Relaxed structures from a DFT study of these cases:
- a 2-atom Mo cluster on bare α-Al2O3(0001)
- a single Mo adatom on bare α-Al2O3(0001)
- a 3-atom Mo cluster on bare α-Al2O3(0001)
- a 4-atom Mo cluster on bare α-Al2O3(0001)
- a 5-atom Mo cluster on bare α-Al2O3(0001)
- a 6-atom Mo cluster on bare α-Al2O3(0001)

They can include metastable forms and reference structures, such as a clean host or a free molecule. Learned potentials proposed many of the starting structures, and made any amorphous part.

A slab (Al56Mo2O84), relaxed in r2SCAN+rVV10 with the first 35 atoms held:
142
Lattice="12.5758 0 0 -6.2879 10.891 0 0 0 25.3" pbc="T T F"
Al 0.001 0 2
Al 8.085 1.556 2
Al 3.594 3.112 2
Al -0.897 4.668 2
Al 7.187 6.224 2
Al 2.696 7.78 2
Al -1.796 9.336 2
O 11.002 0.59 2.137
O 1.299 1.069 2.137
O 3.871 1.453 2.137
O 6.511 2.146 2.137
O 9.383 2.625 2.137
O -0.621 3.009 2.137
O 2.019 3.702 2.137
O 4.892 4.181 2.137
O 7.464 4.565 2.137
O -2.472 5.258 2.137
O 0.401 5.737 2.137
O 2.972 6.121 2.137
O 5.612 6.814 2.137
O -4.091 7.293 2.137
O -1.519 7.677 2.137
O 1.121 8.369 2.137
O 3.994 8.848 2.137
O 6.565 9.233 2.137
O -3.37 9.925 2.137
O -0.498 10.404 2.137
O 2.074 10.789 2.137
Al 5.39 1.038 3.002
Al 0.899 2.593 3.002
Al 8.984 4.149 3.002
Al 4.492 5.705 3.002
Al 0.001 7.261 3.002
Al -4.49 8.817 3.002
Al 3.594 10.373 3.002
Al 2.69 0.522 3.281
Al 10.783 2.076 3.287
Al 6.291 3.634 3.284
Al 1.795 5.187 3.287
Al -2.695 6.738 3.286
Al 5.389 8.297 3.286
Al 0.903 9.85 3.284
O 4.283 0.053 4.285
O 6.793 0.564 4.288
O 9.6 0.931 4.277
O -0.212 1.62 4.273
O 2.314 2.115 4.283
O 5.099 2.487 4.279
O 7.858 3.161 4.296
O 10.374 3.676 4.275
O 0.614 4.049 4.279
O 3.378 4.739 4.273
O 5.892 5.227 4.277
O 8.688 5.6 4.282
O -1.114 6.293 4.284
O 1.4 6.793 4.283
O 4.204 7.159 4.282
O 6.971 7.839 4.285
O -3.092 8.335 4.281
O -0.289 8.73 4.297
O 2.483 9.397 4.28
O 5.002 9.892 4.284
O -4.776 10.261 4.276
Al 0.004 0.006 5.171
Al 8.109 1.543 5.19
Al 3.589 3.139 5.173
Al -0.903 4.667 5.179
Al 7.179 6.216 5.179
Al 2.698 7.781 5.181
Al -1.811 9.319 5.181
Al 5.394 1.041 5.509
Al 0.892 2.605 5.618
Al 8.98 4.148 5.594
Al 4.487 5.713 5.593
Al 0.008 7.261 5.596
Al -4.501 8.805 5.577
Al 3.607 10.369 5.592
O 1.121 0.948 6.43
O -0.636 3.234 6.441
O 8.386 0.105 6.471
O 11.188 0.476 6.468
O 3.918 1.629 6.49
O 6.623 1.998 6.534
O 9.184 2.523 6.481
O 2.221 3.584 6.46
O 4.702 4.092 6.466
O 7.463 4.771 6.481
O -2.306 5.152 6.476
O 0.217 5.646 6.481
O 2.977 6.328 6.483
O 5.789 6.703 6.476
O 8.302 7.202 6.489
O -1.505 7.908 6.482
O 1.298 8.267 6.488
O 3.818 8.751 6.481
O 6.602 9.437 6.51
O -3.199 9.806 6.472
O -0.69 10.385 6.554
Al 2.671 0.527 7.369
Al 10.816 2.086 7.482
Al 6.269 3.647 7.503
Al 1.781 5.159 7.5
Al -2.69 6.729 7.479
Al 5.39 8.303 7.482
Al 0.94 9.849 7.515
Al 0.004 0.049 7.764
Al 8.121 1.552 7.792
Al 3.563 3.129 7.769
Al -0.876 4.645 7.765
Al 7.179 6.217 7.76
Al 2.701 7.766 7.763
Al -1.798 9.326 7.788
Al 5.431 1.039 8.226
O 4.085 0.006 8.615
O 6.986 0.439 8.607
O 9.638 1.136 8.633
O -0.36 1.579 8.564
O 2.399 1.994 8.56
O 5.09 2.679 8.585
O 7.689 3.088 8.618
O -2.024 3.564 8.623
O 0.631 4.209 8.605
O 3.19 4.639 8.64
O 6.057 5.12 8.635
O 8.701 5.811 8.627
O -1.296 6.187 8.617
O 1.578 6.666 8.633
O 4.22 7.362 8.631
O 6.771 7.735 8.631
O -2.925 8.231 8.634
O -0.271 8.907 8.631
O 2.329 9.296 8.638
O 5.196 9.796 8.628
O -4.733 10.491 8.646
Al -4.511 8.801 8.72
Al 8.984 4.155 8.797
Al 4.484 5.706 8.816
Al 0.004 7.247 8.797
Al 3.62 10.372 8.817
Al 0.842 2.622 9.29
Mo 2.643 0.887 10.453
Mo 1.444 1.766 11.836

A slab (Al56Mo2O84), relaxed in r2SCAN+rVV10 with the first 35 atoms held:
142
Lattice="12.5758 0 0 -6.2879 10.891 0 0 0 25.3" pbc="T T F"
Al 0.001 0 2
Al 8.085 1.556 2
Al 3.594 3.112 2
Al -0.897 4.668 2
Al 7.187 6.224 2
Al 2.696 7.78 2
Al -1.796 9.336 2
O 11.002 0.59 2.137
O 1.299 1.069 2.137
O 3.871 1.453 2.137
O 6.511 2.146 2.137
O 9.383 2.625 2.137
O -0.621 3.009 2.137
O 2.019 3.702 2.137
O 4.892 4.181 2.137
O 7.464 4.565 2.137
O -2.472 5.258 2.137
O 0.401 5.737 2.137
O 2.972 6.121 2.137
O 5.612 6.814 2.137
O -4.091 7.293 2.137
O -1.519 7.677 2.137
O 1.121 8.369 2.137
O 3.994 8.848 2.137
O 6.565 9.233 2.137
O -3.37 9.925 2.137
O -0.498 10.404 2.137
O 2.074 10.789 2.137
Al 5.39 1.038 3.002
Al 0.899 2.593 3.002
Al 8.984 4.149 3.002
Al 4.492 5.705 3.002
Al 0.001 7.261 3.002
Al -4.49 8.817 3.002
Al 3.594 10.373 3.002
Al 2.694 0.52 3.284
Al 10.778 2.072 3.284
Al 6.289 3.633 3.286
Al 1.801 5.181 3.277
Al -2.701 6.744 3.283
Al 5.395 8.297 3.285
Al 0.9 9.86 3.282
O 4.277 0.067 4.278
O 6.792 0.56 4.282
O 9.588 0.926 4.287
O -0.219 1.618 4.283
O 2.296 2.118 4.273
O 5.105 2.488 4.276
O 7.869 3.172 4.285
O 10.376 3.665 4.275
O 0.602 4.057 4.286
O 3.379 4.734 4.27
O 5.898 5.227 4.281
O 8.697 5.6 4.281
O -1.112 6.282 4.28
O 1.399 6.797 4.28
O 4.215 7.159 4.271
O 6.985 7.845 4.275
O -3.069 8.339 4.296
O -0.291 8.713 4.29
O 2.463 9.385 4.3
O 4.989 9.894 4.286
O -4.774 10.264 4.28
Al 8.079 1.555 5.186
Al 3.597 3.114 5.16
Al -0.926 4.649 5.171
Al 7.191 6.229 5.183
Al 2.727 7.766 5.171
Al -1.796 9.365 5.194
Al -6.283 10.884 5.181
Al -0.008 7.265 5.498
Al 5.391 1.051 5.594
Al 0.891 2.582 5.598
Al 8.967 4.145 5.593
Al 4.519 5.703 5.614
Al -4.487 8.811 5.594
Al 3.588 10.375 5.597
O 2.201 3.6 6.431
O 2.968 6.345 6.425
O 5.814 6.717 6.447
O 8.362 0.097 6.493
O 11.175 0.482 6.488
O 1.111 0.961 6.46
O 3.873 1.666 6.469
O 6.681 2.04 6.489
O 9.199 2.528 6.488
O -0.617 3.239 6.472
O 4.694 4.074 6.465
O 7.469 4.772 6.485
O -2.302 5.136 6.469
O 0.224 5.694 6.495
O 8.313 7.197 6.485
O -1.447 7.847 6.537
O 3.783 8.745 6.475
O 6.576 9.436 6.482
O -3.183 9.806 6.484
O -0.688 10.32 6.477
O 1.208 8.188 6.59
Al 1.832 5.176 7.319
Al 2.687 0.54 7.471
Al 10.79 2.075 7.492
Al 6.263 3.66 7.502
Al -2.714 6.728 7.513
Al 5.393 8.272 7.489
Al 0.889 9.88 7.531
Al 3.594 3.131 7.74
Al 0.005 0.011 7.762
Al 8.083 1.571 7.766
Al -0.916 4.654 7.764
Al 7.152 6.217 7.772
Al 2.746 7.752 7.791
Al -1.803 9.367 7.802
Al -0.008 7.301 8.164
O 4.084 0.003 8.636
O 6.962 0.472 8.649
O 9.607 1.139 8.631
O -0.373 1.546 8.631
O 2.46 2.032 8.585
O 5.091 2.715 8.636
O 7.674 3.086 8.638
O -2.024 3.56 8.645
O 0.645 4.226 8.58
O 3.19 4.705 8.574
O 6.019 5.129 8.612
O 8.691 5.804 8.636
O -1.266 6.198 8.581
O 1.555 6.628 8.625
O 4.249 7.301 8.585
O 6.791 7.75 8.635
O -2.924 8.235 8.626
O -0.277 8.934 8.616
O 2.311 9.289 8.631
O 5.17 9.782 8.62
O -4.763 10.486 8.626
Al 5.385 1.063 8.807
Al 8.972 4.149 8.796
Al -4.496 8.824 8.78
Al 3.597 10.371 8.787
Al 0.919 2.581 9.041
Al 4.537 5.722 9.291
Mo 1.978 5.215 10.316
Mo 3.368 5.688 11.762

A slab (Al56Mo2O84), relaxed in PBEsol with the first 35 atoms held:
142
Lattice="12.5758 0 0 -6.2879 10.891 0 0 0 25.3" pbc="T T F"
Al 0.001 0 2
Al 8.085 1.556 2
Al 3.594 3.112 2
Al -0.897 4.668 2
Al 7.187 6.224 2
Al 2.696 7.78 2
Al -1.796 9.336 2
O 11.002 0.59 2.137
O 1.299 1.069 2.137
O 3.871 1.453 2.137
O 6.511 2.146 2.137
O 9.383 2.625 2.137
O -0.621 3.009 2.137
O 2.019 3.702 2.137
O 4.892 4.181 2.137
O 7.464 4.565 2.137
O -2.472 5.258 2.137
O 0.401 5.737 2.137
O 2.972 6.121 2.137
O 5.612 6.814 2.137
O -4.091 7.293 2.137
O -1.519 7.677 2.137
O 1.121 8.369 2.137
O 3.994 8.848 2.137
O 6.565 9.233 2.137
O -3.37 9.925 2.137
O -0.498 10.404 2.137
O 2.074 10.789 2.137
Al 5.39 1.038 3.002
Al 0.899 2.593 3.002
Al 8.984 4.149 3.002
Al 4.492 5.705 3.002
Al 0.001 7.261 3.002
Al -4.49 8.817 3.002
Al 3.594 10.373 3.002
Al 2.696 0.52 3.296
Al 10.777 2.072 3.296
Al 6.289 3.633 3.298
Al 1.802 5.182 3.292
Al -2.7 6.744 3.295
Al 5.394 8.296 3.296
Al 0.9 9.859 3.294
O 4.274 0.069 4.287
O 6.79 0.557 4.29
O 9.589 0.927 4.293
O -0.218 1.622 4.295
O 2.296 2.12 4.289
O 5.107 2.487 4.285
O 7.87 3.173 4.293
O 10.382 3.662 4.292
O 0.603 4.056 4.303
O 3.374 4.731 4.283
O 5.897 5.224 4.289
O 8.701 5.6 4.291
O -1.113 6.283 4.292
O 1.396 6.792 4.287
O 4.215 7.158 4.279
O 6.985 7.848 4.282
O -3.071 8.339 4.303
O -0.29 8.714 4.296
O 2.462 9.387 4.305
O 4.988 9.892 4.29
O -4.773 10.271 4.293
Al 8.078 1.554 5.195
Al 3.603 3.115 5.181
Al -0.922 4.656 5.197
Al 7.191 6.229 5.195
Al 2.721 7.765 5.185
Al -1.794 9.363 5.204
Al 6.286 10.884 5.189
Al -0.005 7.264 5.518
Al 5.391 1.05 5.608
Al 0.897 2.588 5.594
Al 8.969 4.146 5.606
Al 4.516 5.705 5.631
Al -4.486 8.81 5.607
Al 3.584 10.37 5.608
O 2.966 6.346 6.438
O 8.359 0.097 6.505
O 11.171 0.478 6.494
O 1.112 0.98 6.499
O 3.874 1.667 6.492
O 6.681 2.041 6.505
O 9.2 2.526 6.503
O -0.595 3.229 6.525
O 2.185 3.597 6.483
O 4.694 4.071 6.479
O 7.471 4.77 6.503
O -2.298 5.132 6.493
O 0.223 5.686 6.528
O 5.819 6.719 6.457
O 8.316 7.197 6.5
O 3.787 8.745 6.489
O 6.575 9.438 6.495
O -3.184 9.808 6.501
O -0.688 10.319 6.493
O -1.451 7.848 6.551
O 1.215 8.198 6.589
Al 1.845 5.195 7.385
Al 2.7 0.533 7.497
Al 10.768 2.065 7.51
Al 6.266 3.663 7.528
Al -2.716 6.73 7.537
Al 5.389 8.262 7.51
Al 0.891 9.875 7.547
Al 8.073 1.566 7.788
Al 3.608 3.147 7.782
Al -0.916 4.663 7.812
Al 7.152 6.218 7.796
Al 2.75 7.753 7.814
Al -1.8 9.364 7.822
Al 6.28 10.874 7.776
Al -0.011 7.3 8.204
O 2.489 2.023 8.641
O 3.199 4.715 8.608
O 6.026 5.127 8.64
O -1.28 6.205 8.624
O 1.557 6.638 8.644
O 4.257 7.301 8.605
O -0.274 8.939 8.647
O 6.967 0.461 8.68
O 9.596 1.14 8.66
O -0.422 1.505 8.66
O 5.102 2.721 8.672
O 7.666 3.079 8.669
O -2.023 3.55 8.678
O 0.641 4.252 8.69
O 8.693 5.814 8.669
O 6.786 7.75 8.663
O -2.917 8.232 8.659
O 2.299 9.284 8.658
O 5.169 9.765 8.651
O -4.766 10.496 8.652
O -2.211 10.885 8.671
Al 5.386 1.059 8.814
Al 0.894 2.559 8.77
Al 8.968 4.15 8.798
Al -4.494 8.826 8.788
Al 3.593 10.365 8.799
Al 4.547 5.728 9.354
Mo 2.062 5.314 10.434
Mo 3.411 5.661 11.813

A slab (Al56Mo2O84), relaxed in rev-vdW-DF2 with the first 35 atoms held:
142
Lattice="12.5758 0 0 -6.2879 10.891 0 0 0 25.3" pbc="T T F"
Al 0.001 0 2
Al 8.085 1.556 2
Al 3.594 3.112 2
Al -0.897 4.668 2
Al 7.187 6.224 2
Al 2.696 7.78 2
Al -1.796 9.336 2
O 11.002 0.59 2.137
O 1.299 1.069 2.137
O 3.871 1.453 2.137
O 6.511 2.146 2.137
O 9.383 2.625 2.137
O -0.621 3.009 2.137
O 2.019 3.702 2.137
O 4.892 4.181 2.137
O 7.464 4.565 2.137
O -2.472 5.258 2.137
O 0.401 5.737 2.137
O 2.972 6.121 2.137
O 5.612 6.814 2.137
O -4.091 7.293 2.137
O -1.519 7.677 2.137
O 1.121 8.369 2.137
O 3.994 8.848 2.137
O 6.565 9.233 2.137
O -3.37 9.925 2.137
O -0.498 10.404 2.137
O 2.074 10.789 2.137
Al 5.39 1.038 3.002
Al 0.899 2.593 3.002
Al 8.984 4.149 3.002
Al 4.492 5.705 3.002
Al 0.001 7.261 3.002
Al -4.49 8.817 3.002
Al 3.594 10.373 3.002
Al 2.696 0.52 3.304
Al 10.777 2.072 3.304
Al 6.289 3.633 3.305
Al 1.801 5.181 3.299
Al -2.7 6.744 3.303
Al 5.394 8.296 3.304
Al 0.9 9.859 3.302
O 4.274 0.07 4.297
O 6.792 0.558 4.298
O 9.589 0.928 4.303
O -0.22 1.621 4.304
O 2.297 2.118 4.296
O 5.107 2.489 4.296
O 7.868 3.173 4.302
O 10.382 3.662 4.299
O 0.603 4.057 4.31
O 3.374 4.731 4.292
O 5.898 5.224 4.299
O 8.701 5.601 4.3
O -1.113 6.282 4.303
O 1.398 6.792 4.299
O 4.215 7.159 4.288
O 6.984 7.846 4.293
O -3.07 8.338 4.314
O -0.29 8.714 4.306
O 2.461 9.386 4.316
O 4.989 9.891 4.301
O -4.773 10.269 4.301
Al 8.078 1.555 5.207
Al 3.599 3.115 5.191
Al -0.922 4.653 5.206
Al 7.192 6.228 5.207
Al 2.725 7.764 5.195
Al -1.794 9.365 5.216
Al 6.288 10.884 5.2
Al -0.005 7.263 5.536
Al 5.39 1.052 5.627
Al 0.894 2.585 5.619
Al 8.969 4.146 5.626
Al 4.518 5.704 5.644
Al -4.487 8.81 5.626
Al 3.584 10.372 5.627
O 8.356 0.098 6.524
O 11.173 0.482 6.515
O 1.114 0.97 6.51
O 3.869 1.668 6.51
O 6.682 2.046 6.522
O 9.202 2.524 6.52
O -0.604 3.229 6.535
O 2.188 3.6 6.493
O 4.696 4.073 6.5
O 7.468 4.77 6.52
O -2.297 5.135 6.511
O 0.227 5.681 6.545
O 2.969 6.345 6.459
O 5.815 6.719 6.481
O 8.317 7.194 6.519
O 3.788 8.744 6.508
O 6.57 9.436 6.513
O -3.183 9.812 6.519
O -0.687 10.319 6.51
O -1.454 7.847 6.574
O 1.213 8.201 6.614
Al 1.845 5.19 7.397
Al 2.695 0.536 7.512
Al 10.772 2.068 7.526
Al 6.267 3.661 7.543
Al 5.39 8.265 7.529
Al -2.716 6.728 7.554
Al 0.889 9.881 7.565
Al 8.077 1.569 7.808
Al 3.603 3.144 7.799
Al -0.915 4.658 7.828
Al 7.153 6.217 7.817
Al 2.75 7.756 7.835
Al -1.804 9.369 7.844
Al 6.283 10.879 7.796
Al -0.011 7.306 8.251
O 3.197 4.713 8.635
O 4.254 7.301 8.638
O 4.079 0 8.699
O 6.963 0.469 8.708
O 9.598 1.137 8.689
O -0.409 1.513 8.689
O 2.479 2.027 8.667
O 5.098 2.718 8.698
O 7.672 3.082 8.698
O -2.025 3.552 8.708
O 0.637 4.24 8.716
O 6.026 5.127 8.668
O 8.693 5.809 8.698
O -1.278 6.201 8.65
O 1.558 6.64 8.669
O 6.79 7.751 8.691
O -2.921 8.235 8.686
O -0.279 8.947 8.677
O 2.302 9.288 8.688
O 5.168 9.771 8.681
O -4.767 10.491 8.682
Al 5.385 1.062 8.903
Al 0.898 2.559 8.932
Al 8.97 4.15 8.892
Al -4.495 8.826 8.879
Al 3.594 10.366 8.887
Al 4.542 5.722 9.372
Mo 2.032 5.317 10.482
Mo 3.392 5.641 11.871

A slab (Al56Mo3O84), relaxed in r2SCAN+rVV10 with the first 35 atoms held:
143
Lattice="12.5758 0 0 -6.2879 10.891 0 0 0 25.3" pbc="T T F"
Al 0.001 0 2
Al 8.085 1.556 2
Al 3.594 3.112 2
Al -0.897 4.668 2
Al 7.187 6.224 2
Al 2.696 7.78 2
Al -1.796 9.336 2
O 11.002 0.59 2.137
O 1.299 1.069 2.137
O 3.871 1.453 2.137
O 6.511 2.146 2.137
O 9.383 2.625 2.137
O -0.621 3.009 2.137
O 2.019 3.702 2.137
O 4.892 4.181 2.137
O 7.464 4.565 2.137
O -2.472 5.258 2.137
O 0.401 5.737 2.137
O 2.972 6.121 2.137
O 5.612 6.814 2.137
O -4.091 7.293 2.137
O -1.519 7.677 2.137
O 1.121 8.369 2.137
O 3.994 8.848 2.137
O 6.565 9.233 2.137
O -3.37 9.925 2.137
O -0.498 10.404 2.137
O 2.074 10.789 2.137
Al 5.39 1.038 3.002
Al 0.899 2.593 3.002
Al 8.984 4.149 3.002
Al 4.492 5.705 3.002
Al 0.001 7.261 3.002
Al -4.49 8.817 3.002
Al 3.594 10.373 3.002
Al 2.692 0.517 3.282
Al 10.78 2.072 3.287
Al 6.293 3.635 3.284
Al 1.796 5.183 3.275
Al -2.7 6.744 3.285
Al 5.395 8.297 3.287
Al 0.901 9.857 3.285
O 4.278 0.067 4.283
O 6.791 0.563 4.288
O 9.59 0.927 4.284
O -0.215 1.617 4.288
O 2.3 2.112 4.263
O 5.105 2.484 4.271
O 7.863 3.168 4.292
O 10.374 3.665 4.277
O 0.601 4.056 4.282
O 3.379 4.738 4.258
O 5.899 5.229 4.281
O 8.695 5.599 4.282
O -1.114 6.285 4.28
O 1.398 6.799 4.28
O 4.215 7.159 4.272
O 6.983 7.845 4.277
O -3.073 8.339 4.295
O -0.291 8.719 4.293
O 2.465 9.386 4.301
O 4.991 9.892 4.287
O -4.774 10.264 4.281
Al 3.593 3.121 5.109
Al 8.088 1.551 5.188
Al -0.926 4.653 5.179
Al 7.193 6.232 5.188
Al 2.724 7.768 5.174
Al -1.802 9.358 5.199
Al -6.282 10.881 5.188
Al -0.011 7.267 5.511
Al 5.389 1.045 5.579
Al 0.881 2.577 5.609
Al 8.97 4.147 5.599
Al 4.523 5.71 5.612
Al -4.489 8.812 5.599
Al 3.597 10.372 5.601
O 2.208 3.596 6.393
O 4.708 4.059 6.432
O 2.971 6.343 6.419
O 8.365 0.101 6.486
O 11.181 0.483 6.479
O 1.129 0.964 6.468
O 3.867 1.656 6.476
O 6.652 2.034 6.521
O 9.193 2.527 6.491
O -0.614 3.249 6.476
O 7.463 4.773 6.489
O -2.302 5.137 6.473
O 0.223 5.684 6.482
O 5.811 6.718 6.457
O 8.311 7.194 6.486
O -1.459 7.86 6.528
O 3.789 8.739 6.482
O 6.58 9.439 6.491
O -3.186 9.809 6.489
O -0.688 10.335 6.492
O 1.215 8.194 6.585
Al 1.82 5.171 7.296
Al 2.67 0.544 7.498
Al 10.812 2.077 7.503
Al 6.265 3.678 7.503
Al -2.712 6.721 7.509
Al 5.394 8.277 7.502
Al 0.905 9.872 7.525
Al 3.571 3.124 7.624
Al 0.005 0.029 7.772
Al 8.1 1.573 7.771
Al -0.886 4.643 7.784
Al 7.149 6.221 7.783
Al 2.752 7.742 7.799
Al -1.811 9.361 7.8
Al 0.004 7.302 8.233
O 3.238 4.705 8.477
O 4.076 0.01 8.632
O 6.989 0.464 8.648
O 9.615 1.139 8.634
O -0.364 1.561 8.6
O 7.668 3.091 8.64
O -2.018 3.563 8.65
O 0.698 4.22 8.594
O 6.002 5.135 8.62
O 8.689 5.8 8.638
O -1.263 6.196 8.579
O 1.564 6.612 8.618
O 4.249 7.302 8.619
O 6.794 7.755 8.643
O -2.928 8.233 8.629
O -0.278 8.943 8.617
O 2.319 9.285 8.63
O 5.172 9.787 8.624
O -4.762 10.499 8.643
Al 5.41 1.045 8.673
O 2.459 2.109 8.659
O 5.041 2.71 8.655
Al 8.977 4.148 8.814
Al -4.496 8.833 8.796
Al 3.601 10.371 8.816
Al 4.506 5.716 9.319
Al 0.827 2.549 9.389
Mo 1.913 4.989 10.24
Mo 3.305 3.231 10.479
Mo 1.579 3.314 11.845

A slab (Al56Mo3O84, net moment 2 μB), relaxed in r2SCAN+rVV10 with the first 35 atoms held:
143
Lattice="12.5758 0 0 -6.2879 10.891 0 0 0 25.3" pbc="T T F"
Al 0.001 0 2
Al 8.085 1.556 2
Al 3.594 3.112 2
Al -0.897 4.668 2
Al 7.187 6.224 2
Al 2.696 7.78 2
Al -1.796 9.336 2
O 11.002 0.59 2.137
O 1.299 1.069 2.137
O 3.871 1.453 2.137
O 6.511 2.146 2.137
O 9.383 2.625 2.137
O -0.621 3.009 2.137
O 2.019 3.702 2.137
O 4.892 4.181 2.137
O 7.464 4.565 2.137
O -2.472 5.258 2.137
O 0.401 5.737 2.137
O 2.972 6.121 2.137
O 5.612 6.814 2.137
O -4.091 7.293 2.137
O -1.519 7.677 2.137
O 1.121 8.369 2.137
O 3.994 8.848 2.137
O 6.565 9.233 2.137
O -3.37 9.925 2.137
O -0.498 10.404 2.137
O 2.074 10.789 2.137
Al 5.39 1.038 3.002
Al 0.899 2.593 3.002
Al 8.984 4.149 3.002
Al 4.492 5.705 3.002
Al 0.001 7.261 3.002
Al -4.49 8.817 3.002
Al 3.594 10.373 3.002
Al 2.696 0.519 3.282
Al 10.778 2.074 3.286
Al 6.289 3.633 3.287
Al 1.798 5.184 3.28
Al -2.694 6.741 3.287
Al 5.392 8.299 3.281
Al 0.898 9.855 3.28
O 4.276 0.06 4.283
O 6.788 0.564 4.282
O 9.593 0.937 4.285
O -0.211 1.622 4.277
O 2.304 2.115 4.279
O 5.105 2.484 4.278
O 7.868 3.174 4.292
O 10.385 3.672 4.291
O 0.61 4.042 4.281
O 3.377 4.729 4.28
O 5.896 5.228 4.286
O 8.695 5.603 4.293
O -1.114 6.284 4.287
O 1.397 6.781 4.269
O 4.21 7.154 4.267
O 6.977 7.843 4.281
O -3.092 8.34 4.28
O -0.288 8.714 4.283
O 2.478 9.403 4.268
O 4.997 9.896 4.279
O -4.777 10.271 4.281
Al 2.698 7.779 5.114
Al -0.001 0.006 5.172
Al 8.082 1.555 5.186
Al 3.6 3.111 5.17
Al -0.895 4.666 5.184
Al 7.185 6.229 5.189
Al -1.8 9.33 5.174
Al 5.388 1.042 5.575
Al 0.896 2.587 5.574
Al 8.98 4.151 5.594
Al 4.501 5.697 5.609
Al -0.008 7.257 5.603
Al -4.485 8.817 5.576
Al 3.598 10.385 5.607
O 2.969 6.338 6.443
O 3.809 8.739 6.439
O 8.355 0.104 6.464
O 11.196 0.487 6.457
O 1.117 0.981 6.482
O 3.888 1.652 6.484
O 6.67 2.018 6.511
O 9.196 2.53 6.492
O -0.594 3.214 6.503
O 2.189 3.58 6.467
O 4.705 4.064 6.457
O 7.468 4.776 6.498
O -2.294 5.148 6.493
O 0.229 5.633 6.473
O 5.792 6.718 6.468
O 8.295 7.216 6.507
O -1.52 7.895 6.468
O 1.306 8.26 6.45
O 6.584 9.439 6.471
O -3.201 9.809 6.484
O -0.683 10.316 6.479
Al 1.816 5.168 7.413
Al 5.396 8.318 7.419
Al 0.888 9.855 7.413
Al 2.695 0.517 7.479
Al 10.774 2.057 7.492
Al 6.271 3.648 7.501
Al -2.684 6.745 7.493
Al 2.705 7.785 7.63
Al 12.556 0 7.754
Al 8.104 1.533 7.781
Al 3.605 3.127 7.752
Al -0.885 4.689 7.775
Al 7.146 6.22 7.787
Al -1.785 9.317 7.759
O 9.62 1.097 8.616
O -0.402 1.518 8.637
O 2.478 2.012 8.614
O 5.107 2.703 8.641
O 7.684 3.073 8.634
O -2.012 3.567 8.63
O 0.644 4.272 8.646
O 3.196 4.665 8.571
O 6.001 5.134 8.63
O 8.695 5.811 8.633
O -1.26 6.222 8.625
O 1.599 6.671 8.612
O 4.218 7.367 8.592
O -2.905 8.226 8.641
O -0.242 8.9 8.598
O 2.299 9.313 8.578
O 5.134 9.773 8.579
O -4.777 10.474 8.614
O -2.187 10.849 8.617
O 6.975 0.418 8.656
Al 5.395 1.041 8.69
Al 0.897 2.595 8.701
O 6.759 7.76 8.652
Al -4.489 8.813 8.699
Al 8.982 4.149 8.754
Al -0.009 7.281 9.117
Al 4.458 5.658 9.211
Al 3.65 10.401 9.21
Mo 1.998 8.96 10.648
Mo 2.193 6.612 10.694
Mo 3.985 7.903 10.656
